Relaxed crystal structures

ScCu5 (F-43m), relaxed in r2SCAN:
{"group": "F-43m", "cell": {"a": 6.815}, "sites": [["Sc", "4a", 0, 0, 0], ["Cu", "4c", 0.25, 0.25, 0.25], ["Cu", "16e", 0.6243, 0.6243, 0.6243]]}

Cu2Be (I4/mcm), relaxed in r2SCAN:
{"group": "I4/mcm", "cell": {"a": 5.285, "c": 4.387}, "sites": [["Be", "4a", 0, 0, 0.25], ["Cu", "8h", 0.1618, 0.6618, 0]]}

Cu2Be (P-62m), no spin, relaxed in r2SCAN:
{"group": "P-62m", "cell": {"a": 6.415, "c": 2.581}, "sites": [["Cu", "3f", 0.2888, 0, 0], ["Cu", "3g", 0.6255, 0, 0.5], ["Be", "2c", "1/3", "2/3", 0], ["Be", "1b", 0, 0, 0.5]]}

Cu2Be (P4122), no spin, relaxed in r2SCAN:
{"group": "P4_122", "cell": {"a": 4.455, "c": 6.306}, "sites": [["Cu", "4a", 0, 0.2754, 0], ["Be", "4b", 0.5, 0.2657, 0], ["Cu", "4c", 0.2516, 0.2516, 0.375]]}

Cu3AuBe2 (C2221), relaxed in r2SCAN:
{"group": "C222_1", "cell": {"a": 6.352, "b": 6.554, "c": 6.497}, "sites": [["Au", "4a", 0.2627, 0, 0], ["Cu", "4b", 0, 0.2428, 0.25], ["Cu", "8c", 0.637, 0.632, 0.6247], ["Be", "8c", 0.879, 0.3783, 0.625]]}

LiCu3Be2 (C2221), no spin, relaxed in r2SCAN:
{"group": "C222_1", "cell": {"a": 6.42, "b": 6.323, "c": 6.391}, "sites": [["Li", "4a", 0.2342, 0, 0], ["Cu", "4b", 0, 0.2629, 0.25], ["Cu", "8c", 0.6374, 0.641, 0.6238], ["Be", "8c", 0.8818, 0.3848, 0.6247]]}

Cu2Be (Pnma), no spin, relaxed in r2SCAN:
{"group": "Pnma", "cell": {"a": 4.785, "b": 3.677, "c": 6.972}, "sites": [["Cu", "4c", 0.1712, 0.25, 0.0642], ["Cu", "4c", 0.0489, 0.25, 0.7192], ["Be", "4c", 0.6829, 0.25, 0.1054]]}

ScCu4Au (P63mc), relaxed in r2SCAN:
{"group": "P6_3mc", "cell": {"a": 4.902, "c": 7.916}, "sites": [["Sc", "2b", "1/3", "2/3", 0.0625], ["Au", "2b", "1/3", "2/3", 0.4358], ["Cu", "2a", 0, 0, -0.0068], ["Cu", "6c", 0.8315, 0.1685, 0.2461]]}
